Relaxed structures: Fd-3m MgAl2O4(100) on Fd-3m CoAl2O4(100)

1 cell of MgAl2O4(100) on 1 of CoAl2O4(100), with [011] along [011]; the film is strained by +0.1% and +0.1% in the plane and −0.1% along its normal. The learned potential PET-MAD placed the film on the substrate, for up to three pairs of terminations. DFT then relaxed up to 6 Å on each side of the interface, with the rest of the substrate held and the rest of the film rigid, and the same atoms of each slab alone.

The interface (36 Al, 9 Co, 9 Mg and 72 O atoms), relaxed in r2SCAN+rVV10:
126
Lattice="5.7049 0 0 0 5.7049 0 0 0 50.4" pbc="T T F"
O 1.215 5.287 6.673
O 4.208 3.502 7.163
Al 5.591 4.462 7.252
Co 2.369 5.655 8.063
Al 4.192 2.875 8.885
O 5.655 1.711 8.972
O 0.076 4.184 9.026
O 2.759 1.579 9.094
Al 1.321 2.836 9.313
O 2.737 4.114 9.25
Co 5.692 0.146 10.093
O 4.084 2.843 10.955
Al 2.868 1.418 11.115
O 1.577 2.819 11.1
Al 2.855 4.276 11.115
O 1.582 0.011 11.223
O 4.117 0.002 11.214
Co 5.626 2.852 12.131
O 2.852 1.263 13.012
O 2.852 4.442 13.012
Al 1.426 0 13.128
Al 4.279 0 13.128
O 0 1.263 13.243
O 0 4.442 13.243
Co 2.852 2.852 14.136
O 1.263 0 15.029
O 4.442 0 15.029
Al 0 1.426 15.145
Al 0 4.279 15.145
O 1.263 2.852 15.26
O 4.442 2.852 15.26
Co 2.852 0 16.153
O 0 1.59 17.046
O 0 4.115 17.046
Al 1.426 2.852 17.162
Al 4.279 2.852 17.162
O 2.852 1.59 17.277
O 2.852 4.115 17.277
Co 0 0 18.17
O 1.59 2.852 19.063
O 4.115 2.852 19.063
Al 2.852 1.426 19.179
Al 2.852 4.279 19.179
O 1.59 0 19.294
O 4.115 0 19.294
Co 0 2.853 20.183
O 2.853 1.262 21.077
O 2.853 4.444 21.077
Al 1.426 0.001 21.19
Al 4.28 0.001 21.19
O 0.001 1.263 21.303
O 0 4.443 21.303
Co 2.853 2.853 22.194
O 1.26 0.001 23.088
O 4.446 0.001 23.088
Al 0.001 1.431 23.203
Al 0.001 4.276 23.203
O 1.264 2.853 23.313
O 4.443 2.854 23.313
Co 2.853 0.002 24.195
O 0.002 1.585 25.103
O 0.002 4.123 25.103
Al 1.426 2.854 25.212
Al 4.283 2.854 25.212
O 2.854 1.59 25.322
O 2.854 4.118 25.322
Mg 0.002 0.001 26.208
O 1.584 2.854 27.115
O 4.125 2.854 27.115
Al 2.855 1.425 27.226
Al 2.855 4.284 27.226
O 1.582 0.002 27.329
O 4.127 0.002 27.329
Mg 0.002 2.854 28.228
O 2.855 1.274 29.129
O 2.855 4.435 29.129
Al 1.427 0.002 29.236
Al 4.282 0.003 29.236
O 0.003 1.274 29.344
O 0.002 4.435 29.344
Mg 2.855 2.855 30.244
O 4.436 0.005 31.146
O 1.273 5.704 31.145
Al 0.003 1.429 31.253
Al 0.003 4.281 31.253
O 1.273 2.851 31.361
O 4.436 2.858 31.361
Mg 2.855 0.002 32.26
O 5.704 1.583 33.16
O 0.006 4.125 33.16
Al 1.428 2.853 33.268
Al 4.281 2.855 33.267
O 2.852 1.583 33.374
O 2.858 4.125 33.374
Mg 0.002 0.001 34.275
O 1.584 2.858 35.175
O 4.126 2.851 35.174
Al 2.855 1.429 35.281
Al 2.855 4.281 35.281
O 1.584 0.006 35.389
O 4.126 5.704 35.389
Mg 0.002 2.854 36.288
O 2.859 1.272 37.188
O 2.852 4.435 37.189
Al 1.429 0.002 37.295
Al 4.281 0.001 37.296
O 0.005 1.272 37.402
O 0 4.435 37.403
Mg 2.915 2.851 38.295
O 4.43 0 39.217
O 1.278 5.699 39.193
Al 0.017 1.434 39.296
O 1.291 2.933 39.338
Al 5.686 4.303 39.317
O 4.471 2.865 39.459
Mg 2.844 5.558 40.336
O 0.137 1.592 41.132
Al 1.506 2.908 41.143
O 2.757 1.527 41.375
O 0.064 4.125 41.404
Al 4.37 2.764 41.469
O 2.94 3.977 41.505
Mg 0.097 0.242 42.577
Al 2.891 1.087 43.112
O 4.463 1.714 43.2
O 1.565 0.35 43.745

The strained slab of Fd-3m MgAl2O4(100) alone (18 Al, 9 Mg and 36 O atoms), relaxed in r2SCAN+rVV10:
63
Lattice="5.7049 0 0 0 5.7049 0 0 0 32" pbc="T T F"
O 0.368 4.136 6.523
O 1.749 1.247 7.077
Al 1.119 2.816 7.142
Mg 0.253 5.61 7.676
Al 2.768 1.335 8.8
O 3.973 2.77 8.763
O 1.527 2.949 8.893
O 4.132 5.643 8.886
Al 2.906 4.203 9.13
O 1.591 5.571 9.139
Mg 5.558 2.865 9.925
O 2.865 1.238 10.815
O 2.927 4.417 10.935
Al 4.303 0.023 10.951
Al 1.434 5.692 10.976
O 0.003 1.28 11.054
O 5.702 4.429 11.079
Mg 2.852 2.793 11.979
O 1.274 0 12.874
O 4.436 0.006 12.875
Al 0.003 1.43 12.982
Al 0.003 4.282 12.981
O 1.273 2.853 13.089
O 4.436 2.859 13.089
Mg 2.855 0.003 13.988
O 5.704 1.584 14.889
O 0.006 4.126 14.888
Al 1.428 2.854 14.996
Al 4.281 2.856 14.995
O 2.852 1.584 15.103
O 2.858 4.126 15.103
Mg 0.003 0.002 16.004
O 1.584 2.859 16.903
O 4.126 2.852 16.902
Al 2.855 1.43 17.009
Al 2.855 4.282 17.01
O 1.584 0.007 17.117
O 4.126 0 17.117
Mg 0.002 2.855 18.016
O 2.859 1.274 18.917
O 2.852 4.436 18.917
Al 1.429 0.003 19.024
Al 4.281 0.002 19.024
O 0.005 1.273 19.131
O 0 4.436 19.131
Mg 2.915 2.852 20.023
O 4.43 0.001 20.945
O 1.278 5.7 20.922
Al 0.017 1.435 21.024
Al 5.686 4.304 21.045
O 1.291 2.934 21.067
O 4.471 2.866 21.187
Mg 2.844 5.559 22.065
O 0.137 1.593 22.86
Al 1.506 2.909 22.872
O 2.757 1.528 23.103
O 0.064 4.126 23.133
Al 4.371 2.766 23.198
O 2.94 3.978 23.233
Mg 0.097 0.243 24.305
Al 2.891 1.088 24.841
O 4.464 1.715 24.929
O 1.565 0.351 25.474

The interface (36 Al, 9 Co, 9 Mg and 72 O atoms), relaxed in r2SCAN+rVV10:
126
Lattice="5.7049 0 0 0 5.7049 0 0 0 50.4" pbc="T T F"
O 1.255 5.503 6.694
O 4.094 4.053 7.213
Al 5.629 4.783 7.361
Co 2.711 5.496 7.853
O 5.605 1.723 8.869
Al 4.186 2.963 8.908
O 2.789 1.593 9.022
O 0.092 4.169 9.036
Al 1.334 2.791 9.259
O 2.704 4.104 9.272
Co 5.703 0.186 10.078
O 4.093 2.849 10.928
Al 2.878 1.41 11.067
O 1.567 2.779 11.067
Al 2.834 4.267 11.105
O 1.576 0.01 11.2
O 4.118 0 11.187
Co 5.631 2.852 12.11
O 2.852 1.263 12.987
O 2.852 4.442 12.987
Al 1.426 0 13.103
Al 4.279 0 13.103
O 0 1.263 13.219
O 0 4.442 13.219
Co 2.852 2.852 14.111
O 1.263 0 15.004
O 4.442 0 15.004
Al 0 1.426 15.12
Al 0 4.279 15.12
O 1.263 2.852 15.236
O 4.442 2.852 15.236
Co 2.852 0 16.128
O 0 1.59 17.021
O 0 4.115 17.021
Al 1.426 2.852 17.137
Al 4.279 2.852 17.137
O 2.852 1.59 17.253
O 2.852 4.115 17.253
Co 0 0 18.145
O 1.59 2.852 19.038
O 4.115 2.852 19.038
Al 2.852 1.426 19.154
Al 2.852 4.279 19.154
O 1.59 0 19.27
O 4.115 0 19.27
Co 5.702 2.868 20.156
O 2.85 1.262 21.059
O 2.85 4.446 21.056
Al 1.414 5.704 21.144
Al 4.271 5.703 21.184
O 5.691 1.271 21.27
O 5.694 4.452 21.281
Co 2.906 2.857 22.182
O 1.228 0.017 23.015
O 4.445 0.006 23.131
Al 0.028 1.48 23.142
Al 0.025 4.285 23.209
O 1.324 2.898 23.308
O 4.51 2.888 23.273
Co 2.714 5.6 24.141
O 0.113 1.604 25.015
O 3.069 1.505 25.16
Al 1.611 2.68 25.206
Al 4.37 2.829 25.232
O 5.701 4.176 25.171
O 2.971 4.057 25.316
Mg 4.743 0.2 25.643
O 1.511 2.857 27.041
O 4.413 2.883 27.151
O 1.488 5.32 27.248
Al 0.157 4.117 27.325
Al 2.897 4.187 27.262
O 4.386 5.366 27.388
Mg 1.537 1.26 28.16
O 3.122 4.043 29.122
Al 4.376 2.63 29.209
O 5.633 4.036 29.16
Al 4.383 5.521 29.241
O 3.106 1.237 29.327
O 5.659 1.238 29.329
Mg 1.536 4.09 30.238
O 4.382 2.508 31.135
O 4.376 5.671 31.136
Al 0.1 1.238 31.242
Al 2.953 1.238 31.242
O 1.53 2.508 31.35
O 1.523 5.671 31.35
Mg 4.379 4.09 32.249
O 0.256 1.241 33.149
O 2.798 1.234 33.15
Al 1.528 2.663 33.257
Al 1.526 5.516 33.256
O 0.257 4.093 33.364
O 2.798 4.087 33.364
Mg 4.38 1.237 34.264
O 1.523 2.819 35.164
O 1.53 5.361 35.163
Al 0.1 4.09 35.271
Al 2.952 4.09 35.27
O 4.375 2.819 35.378
O 4.382 5.361 35.378
Mg 1.527 1.237 36.277
O 3.109 4.094 37.178
O 5.651 4.086 37.178
Al 4.379 2.663 37.285
Al 4.38 5.516 37.285
O 3.109 1.24 37.392
O 5.651 1.235 37.392
Mg 1.53 4.15 38.284
O 4.387 2.513 39.183
O 4.381 5.665 39.206
Al 0.079 1.216 39.306
Al 2.947 1.252 39.285
O 1.448 2.526 39.328
O 1.516 0.001 39.448
Mg 4.528 4.079 40.326
O 2.789 1.372 41.121
Al 1.474 2.741 41.132
O 0.256 1.299 41.393
O 2.854 3.992 41.364
O 0.404 4.175 41.494
Al 1.617 5.606 41.459
Mg 4.139 1.332 42.566
Al 3.294 4.126 43.102
O 2.667 5.698 43.19
O 4.031 2.8 43.734
